Relaxed surfaces of GaZn2NO2 (Cmc21)

Miller indices refer to the conventional cell with roughly a = 3.2 Å, b = 16.8 Å, c = 5.2 Å. A slab's termination, or an adsorbate's site, needn't be the most stable one. Unless it was free, the lattice is the bulk crystal's, which may come from another functional.

A (010) slab (2 Ga, 2 N, 4 O and 4 Zn atoms), relaxed in RPBE:
12
Lattice="3.2766 0 0 0 5.3304 0 0 0 20.6679" pbc="T T F"
O 0 3.287 6.961
Zn 0 5.131 7.321
Zn 1.638 2.726 7.904
O 1.638 0.65 8.032
N 1.638 3.416 9.905
Ga 1.638 0.041 9.987
Ga 0 2.706 10.68
N 0 0.751 10.762
O 0 3.315 12.636
Zn 0 0.06 12.763
Zn 1.638 2.465 13.347
O 1.638 0.622 13.706

A (010) slab with H added as an adsorbate (4 Ga, 1 H, 4 N, 8 O and 8 Zn atoms, net moment 0.6 μB), relaxed in RPBE with the first 12 atoms held:
25
Lattice="3.2766 5.3304 0 -3.2766 5.3304 0 0 0 20.6679" pbc="T T F"
O 0 3.287 5.711
O 0 8.618 5.711
Zn 0 5.131 6.071
Zn 0 10.461 6.071
Zn -1.638 2.726 6.654
Zn 1.638 2.726 6.654
O -1.638 5.98 6.782
O 1.638 5.98 6.782
N -1.638 3.416 8.655
N 1.638 3.416 8.655
Ga -1.638 5.371 8.737
Ga 1.638 5.371 8.737
N 0.004 0.759 9.531
Ga 0.003 2.723 9.459
N -0.004 6.09 9.531
Ga -0.003 8.053 9.46
O -0.014 3.329 11.404
Zn 0.077 5.386 11.448
Zn 3.2 5.385 11.447
O 0.015 8.659 11.405
Zn 1.639 7.824 12.205
Zn 1.638 2.822 12.461
O 1.639 5.942 12.515
O -1.638 6.035 12.485
H -1.638 5.728 13.41

A (010) slab with OH added as an adsorbate (4 Ga, 1 H, 4 N, 9 O and 8 Zn atoms, net moment 0.8 μB), relaxed in RPBE with the first 12 atoms held:
26
Lattice="3.2766 5.3304 0 -3.2766 5.3304 0 0 0 20.6679" pbc="T T F"
O 0 3.287 5.711
O 0 8.618 5.711
Zn 0 5.131 6.071
Zn 0 10.461 6.071
Zn -1.638 2.726 6.654
Zn 1.638 2.726 6.654
O -1.638 5.98 6.782
O 1.638 5.98 6.782
N -1.638 3.416 8.655
N 1.638 3.416 8.655
Ga -1.638 5.371 8.737
Ga 1.638 5.371 8.737
N 0 0.755 9.496
Ga 0 2.724 9.466
N 0 6.124 9.483
Ga 0 8.09 9.564
O 0 3.423 11.232
Zn 0 0.038 11.485
Zn 0 5.47 11.466
O 0 8.623 11.517
O -1.642 6.032 12.283
O 1.641 6.031 12.287
Zn -1.472 2.651 12.433
Zn 1.477 2.654 12.435
O 0.004 2.976 13.832
H 0.001 2.305 14.533

A (010) slab with OH added as an adsorbate (4 Ga, 1 H, 4 N, 9 O and 8 Zn atoms, net moment 1 μB), relaxed in RPBE with the first 12 atoms held:
26
Lattice="3.2766 5.3304 0 -3.2766 5.3304 0 0 0 20.6679" pbc="T T F"
O 0 3.287 5.711
O 0 8.618 5.711
Zn 0 5.131 6.071
Zn 0 10.461 6.071
Zn -1.638 2.726 6.654
Zn 1.638 2.726 6.654
O -1.638 5.98 6.782
O 1.638 5.98 6.782
N -1.638 3.416 8.655
N 1.638 3.416 8.655
Ga -1.638 5.371 8.737
Ga 1.638 5.371 8.737
N 0 0.866 9.324
N 0 6.066 9.514
Ga 0 8.038 9.456
Ga 0 2.808 9.57
O 0.001 8.692 11.234
O 0 3.289 11.5
Zn 0.001 5.38 11.517
Zn -1.513 7.919 12.362
Zn 1.516 7.917 12.369
Zn 0.004 10.473 12.394
O -1.586 6.013 12.486
O 1.592 6.009 12.482
O 0.008 8.724 13.7
H 0.012 8.727 14.669

A (010) slab with OH added as an adsorbate (4 Ga, 1 H, 4 N, 9 O and 8 Zn atoms, net moment 0.9 μB), relaxed in RPBE with the first 12 atoms held:
26
Lattice="3.2766 5.3304 0 -3.2766 5.3304 0 0 0 20.6679" pbc="T T F"
O 0 3.287 5.711
O 0 8.618 5.711
Zn 0 5.131 6.071
Zn 0 10.461 6.071
Zn -1.638 2.726 6.654
Zn 1.638 2.726 6.654
O -1.638 5.98 6.782
O 1.638 5.98 6.782
N -1.638 3.416 8.655
N 1.638 3.416 8.655
Ga -1.638 5.371 8.737
Ga 1.638 5.371 8.737
N -0.003 0.765 9.499
Ga 0.011 2.73 9.497
N 0.003 6.095 9.493
Ga -0.011 8.055 9.483
O 0.016 3.342 11.385
O -0.003 8.674 11.363
Zn -0.018 0.08 11.486
Zn 0.007 5.406 11.476
Zn 1.642 7.896 12.123
O -1.642 6.063 12.276
O 1.63 6.024 12.401
Zn -1.606 7.955 12.566
H 1.678 4.535 14.032
O 1.891 3.589 14.159

A (010) slab (4 Ga, 4 N, 8 O and 8 Zn atoms), relaxed in RPBE with the first 12 atoms held:
24
Lattice="3.2766 5.3304 0 -3.2766 5.3304 0 0 0 20.6679" pbc="T T F"
O 0 3.287 5.711
O 0 8.618 5.711
Zn 0 5.131 6.071
Zn 0 10.461 6.071
Zn -1.638 2.726 6.654
Zn 1.638 2.726 6.654
O -1.638 5.98 6.782
O 1.638 5.98 6.782
N -1.638 3.416 8.655
N 1.638 3.416 8.655
Ga -1.638 5.371 8.737
Ga 1.638 5.371 8.737
Ga 0 2.706 9.429
Ga 0 8.037 9.43
N 0 0.75 9.513
N 0 6.081 9.513
O 0 3.314 11.386
O 0 8.643 11.385
Zn 0 0.058 11.513
Zn 0 5.389 11.513
Zn -1.639 7.793 12.093
Zn 1.639 7.793 12.093
O -1.638 5.951 12.455
O 1.638 5.951 12.455
